Relaxed point defects in CuHgAlBeTe4 (I-4)

Each is one defect in a periodic cell, named by the atoms that it adds and removes. Nearby atoms may have rearranged, and its site needn't be the most stable one. Unless it was free, the lattice is the bulk crystal's, which may come from another functional.

One interstitial H atom (Al6Be6Cu6HHg6Te24, charge -1), loosely relaxed in r2SCAN:
49
Lattice="3.0159 -9.0478 -6.1307 3.0159 9.0478 -6.1307 9.0478 -3.0159 6.1307" pbc="T T T"
Be 8.308 -0.787 -9.726
Al 6.357 -2.707 -9.389
Te 4.476 -4.353 -7.881
Te 4.395 1.592 -7.737
Te 7.732 -1.516 -7.497
Hg 6.002 -5.918 -6.16
Cu 3.112 -3.024 -6.164
Cu 3.038 3.03 -6.105
Cu 9.148 -3.034 -6.007
Hg 5.998 0.111 -5.997
Te 4.444 -7.696 -4.584
Te 13.544 -4.264 -4.514
Te 4.504 -1.669 -4.452
Te 4.569 4.303 -4.493
Te 7.623 -4.347 -4.45
Te 10.59 -1.617 -4.447
Te 7.649 1.741 -4.449
H 4.422 7.345 -4.269
Al 3.06 -6.032 -3.091
Be 6.094 -2.987 -3.057
Be 12.094 -2.956 -3.025
Al 3.032 0.018 -3.01
Al 9.088 0.029 -3.014
Be 6.079 3.027 -3.025
Al 9.093 -5.992 -2.946
Te 10.719 -10.514 -1.667
Te 7.405 -7.462 -1.666
Te 4.8 -4.607 -1.68
Te 10.802 -4.492 -1.579
Te 1.342 -1.456 -1.581
Te 7.386 -1.437 -1.584
Te 4.721 1.501 -1.59
Te 10.769 1.515 -1.588
Te 7.389 4.595 -1.593
Cu 11.966 -12.006 -0.06
Hg 3.088 -3.143 -0.086
Hg 9.042 -8.916 -0.02
Cu 6.147 -6.031 0.003
Hg 9.078 -2.996 0.045
Cu 6.017 0.02 0.052
Hg 9.029 3.012 0.053
Te 10.652 -7.324 1.645
Te 4.511 -1.382 1.606
Te 7.537 -4.67 1.671
Te 10.623 -1.307 1.67
Te 7.5 1.354 1.675
Be 9.099 -5.999 3.085
Al 6.033 -2.976 3.072
Be 9.106 0.084 3.093

One interstitial H atom (Al16Be16Cu16HHg16Te64, charge +1), relaxed in r2SCAN:
129
Lattice="12.0637 12.0637 0 -12.0637 12.0637 0 0 12.0637 12.2614" pbc="T T T"
Cu -6.03 6.028 -0.001
Cu -0.016 6.056 0.012
Hg -3.006 9.021 0.018
Cu -6.008 12.039 0.014
Cu 6.021 12.068 0.003
Hg 3.021 15.047 0.005
Hg 9.02 15.069 0.017
Cu -6.044 18.075 0.009
Cu 0.007 18.077 0.001
Hg 3.05 21.059 0.021
H 0.247 24.294 1.532
Te -1.496 4.726 1.625
Te -4.576 7.37 1.637
Te 1.46 7.378 1.633
Te -7.506 10.739 1.632
Te -1.479 10.743 1.627
Te 4.541 10.743 1.618
Te -4.559 13.398 1.63
Te 1.459 13.399 1.633
Te 7.483 13.401 1.638
Te -7.532 16.753 1.641
Te -1.484 16.77 1.621
Te 4.55 16.772 1.62
Te -4.581 19.424 1.64
Te 1.467 19.419 1.632
Te -1.547 22.735 1.605
Te -10.487 13.538 1.672
Be -3.027 6.064 3.072
Be 2.996 6.066 3.068
Al -6.029 9.062 3.078
Al -0.003 9.068 3.069
Al 6.021 9.074 3.06
Be -8.996 12.064 3.106
Be -3.008 12.083 3.067
Be 3.013 12.085 3.062
Be 9.032 12.091 3.062
Al -6.023 15.073 3.068
Al -0.002 15.096 3.062
Al 6.024 15.103 3.069
Al 12.022 15.162 3.125
Be -3.008 18.109 3.061
Be 3.026 18.108 3.066
Al 0.006 21.107 3.063
Te -1.676 7.586 4.511
Te -4.325 10.528 4.496
Te 1.705 10.524 4.493
Te -7.685 13.607 4.531
Te -1.673 13.616 4.508
Te 4.354 13.615 4.504
Te -10.366 16.581 4.52
Te -4.338 16.559 4.485
Te 1.706 16.554 4.489
Te 7.732 16.56 4.494
Te -7.701 19.639 4.502
Te -1.672 19.641 4.507
Te 4.358 19.644 4.509
Te -4.336 22.592 4.489
Te 1.687 22.601 4.48
Te -1.666 25.661 4.504
Hg 0.004 12.033 6.117
Cu -3.016 15.077 6.122
Cu 3.02 15.075 6.128
Cu 9.052 15.073 6.115
Hg -6.026 18.065 6.132
Hg 0.014 18.056 6.126
Hg 6.039 18.069 6.131
Cu -9.042 21.103 6.122
Cu -3.017 21.106 6.123
Cu 3.013 21.113 6.112
Cu 9.05 21.108 6.137
Hg -6.033 24.109 6.125
Cu 3.021 27.139 6.135
Hg 0.015 24.097 6.155
Hg 6.059 24.079 6.157
Hg -0.017 30.156 6.158
Te -4.499 19.789 7.747
Te 1.528 19.8 7.737
Te -4.489 25.818 7.741
Te -1.549 10.387 7.769
Te -4.491 13.762 7.757
Te 1.532 13.757 7.752
Te -7.584 16.419 7.764
Te -1.56 16.419 7.76
Te 4.477 16.415 7.766
Te -10.521 19.795 7.759
Te 7.565 19.789 7.758
Te -7.581 22.443 7.757
Te -1.56 22.444 7.76
Te 4.463 22.444 7.76
Te 1.539 25.825 7.754
Te -1.557 28.467 7.76
Be 0.008 9.075 9.191
Al -3.014 12.082 9.189
Al 3.009 12.073 9.172
Be -6.032 15.1 9.195
Be -0.005 15.097 9.175
Be 6.056 15.101 9.175
Al -9.049 18.11 9.197
Al -3.018 18.118 9.192
Al 3.017 18.136 9.168
Al 9.041 18.099 9.183
Be -6.024 21.131 9.194
Be 0.001 21.136 9.189
Be 6.018 21.126 9.183
Al -3.016 24.145 9.193
Al 3.014 24.146 9.196
Be 0.004 27.162 9.194
Te -1.333 13.568 10.628
Te -4.69 16.635 10.633
Te 1.295 16.681 10.604
Te -7.342 19.574 10.619
Te -1.322 19.585 10.618
Te 4.716 19.567 10.623
Te -10.693 22.653 10.648
Te -4.679 22.654 10.636
Te 1.341 22.661 10.632
Te 7.344 22.685 10.617
Te -7.297 25.551 10.585
Te -1.311 25.603 10.618
Te 4.714 25.611 10.621
Te -4.691 28.691 10.639
Te 1.348 28.689 10.637
Te -1.287 31.61 10.598
Hg 3.188 15.236 11.985
Hg 8.959 20.982 12.119
Hg 3.02 21.085 12.247
Cu 12.01 24.09 12.23
Hg -3.002 27.116 12.248
Cu 0.003 24.121 12.259

One interstitial H atom (Al16Be16Cu16HHg16Te64, atomic moments summing to 0.6 μB), relaxed in r2SCAN:
129
Lattice="12.0637 12.0637 0 -12.0637 12.0637 0 0 12.0637 12.2614" pbc="T T T"
Hg -3.013 9.022 0.001
Hg 3.013 15.046 0
Hg 9.046 15.056 0.019
Cu 6.031 18.09 0.006
Hg 3.025 21.075 0.019
Cu -0.003 24.118 0.146
Te -1.481 4.724 1.62
Te -4.572 7.365 1.639
Te 1.465 7.365 1.644
Te -7.503 10.743 1.624
Te -1.482 10.742 1.629
Te 4.547 10.734 1.628
Te -4.575 13.398 1.644
Te 1.456 13.391 1.639
Te 7.477 13.391 1.632
Te -10.484 13.513 1.6
Te -1.494 16.764 1.633
Te 4.543 16.77 1.625
Te 1.448 19.414 1.631
Te -1.611 22.686 1.604
Te -7.464 16.828 1.696
Te -4.625 19.363 1.689
H 0.083 24.042 1.811
Al 0.007 3.051 3.053
Be -3.016 6.053 3.068
Be 3.019 6.071 3.095
Al 6.012 9.05 3.079
Al -6.035 9.057 3.07
Al -0.004 9.059 3.069
Be -9.019 12.097 3.057
Be -3.016 12.079 3.069
Be 3.014 12.076 3.068
Be 9.019 12.068 3.06
Al -6.019 15.096 3.087
Al -0.009 15.082 3.069
Al 6.017 15.087 3.067
Be -3.024 18.086 3.089
Be 3.01 18.104 3.067
Al -0.024 21.097 3.063
Te 1.675 22.61 4.437
Te -1.674 7.58 4.518
Te -4.333 10.521 4.495
Te 1.693 10.524 4.497
Te -7.694 13.61 4.523
Te -1.676 13.603 4.52
Te 4.351 13.605 4.516
Te -4.32 16.535 4.531
Te 1.692 16.546 4.496
Te 7.728 16.548 4.482
Te -10.365 16.56 4.498
Te -1.684 19.626 4.52
Te 4.346 19.642 4.504
Te -4.346 22.58 4.497
Te -1.656 25.655 4.461
Te -7.723 19.66 4.55
Hg 0.001 12.031 6.145
Cu 3.01 15.069 6.138
Hg -0.003 18.049 6.144
Hg -6.033 18.064 6.134
Hg 6.03 18.064 6.121
Cu -3.021 21.104 6.13
Cu 2.983 21.128 6.086
Cu 9.048 21.109 6.137
Hg -6.045 24.088 6.146
Hg 0 24.095 6.125
Hg 6.05 24.094 6.148
Cu -3.001 27.117 6.091
Cu 3.017 27.14 6.132
Hg 0.002 30.139 6.149
Cu 2.997 9.059 6.157
Cu -3.005 15.058 6.158
Te 1.525 19.805 7.732
Te 7.559 19.784 7.749
Te 4.448 22.442 7.74
Te -4.484 25.816 7.733
Te 1.53 25.817 7.748
Te -1.561 28.456 7.749
Te -1.557 10.378 7.784
Te -4.489 13.746 7.781
Te 1.532 13.751 7.773
Te -7.59 16.41 7.776
Te -1.554 16.398 7.794
Te 4.475 16.412 7.762
Te -10.538 19.796 7.782
Te -4.501 19.787 7.762
Te -7.606 22.447 7.797
Te -1.559 22.444 7.762
Be -6.031 15.092 9.205
Be 0.007 15.086 9.22
Be 6.047 15.089 9.173
Al -3.02 18.105 9.205
Al 3.002 18.12 9.169
Al 9.044 18.091 9.177
Be -6.034 21.128 9.206
Be -0.002 21.129 9.19
Be 6.008 21.129 9.167
Be 12.055 21.132 9.224
Al -9.057 24.145 9.228
Al -3.022 24.139 9.191
Al 3.005 24.135 9.19
Al 9.043 24.121 9.222
Be -0.004 27.153 9.189
Al 3.008 30.168 9.208
Te 1.337 16.66 10.615
Te -7.351 19.569 10.631
Te -1.319 19.575 10.62
Te 4.704 19.571 10.606
Te -4.689 22.66 10.642
Te 1.337 22.655 10.639
Te 7.33 22.655 10.612
Te -7.321 25.601 10.599
Te -1.321 25.598 10.619
Te 4.705 25.598 10.62
Te -4.693 28.683 10.631
Te 1.332 28.682 10.64
Te -1.328 31.604 10.604
Te -1.308 13.519 10.666
Te -4.691 16.623 10.651
Te -10.738 22.668 10.69
Hg 3.132 15.188 12.207
Cu 6.021 18.087 12.232
Hg 8.919 20.963 12.206
Cu 0.003 18.104 12.259
Hg 3.017 21.08 12.257
Cu -6.028 24.127 12.26
Cu -0.003 24.121 12.26
Cu 6.019 24.117 12.256
Hg -3.021 27.109 12.255
Cu -0.016 30.139 12.258
